Relaxed crystal structures

Cr2TaO6 (P42/mnm), relaxed in r2SCAN:
{"group": "P4_2/mnm", "cell": {"a": 4.565, "c": 8.918}, "sites": [["Ta", "2a", 0, 0, 0], ["Cr", "4e", 0, 0, 0.3337], ["O", "4f", 0.3085, 0.3085, 0], ["O", "8j", 0.3, 0.3, 0.3327]]}

Cr2MoO6 (P42/mnm), relaxed in r2SCAN:
{"group": "P4_2/mnm", "cell": {"a": 4.581, "c": 8.793}, "sites": [["Mo", "2a", 0, 0, 0], ["Cr", "4e", 0, 0, 0.335], ["O", "4f", 0.301, 0.301, 0], ["O", "8j", 0.3031, 0.3031, 0.3394]]}

Cr2NbO6 (P42/mnm), relaxed in r2SCAN+U:
{"group": "P4_2/mnm", "cell": {"a": 4.574, "c": 8.929}, "sites": [["Nb", "2a", 0, 0, 0], ["Cr", "4e", 0, 0, 0.3338], ["O", "4f", 0.3088, 0.3088, 0], ["O", "8j", 0.3003, 0.3003, 0.333]]}
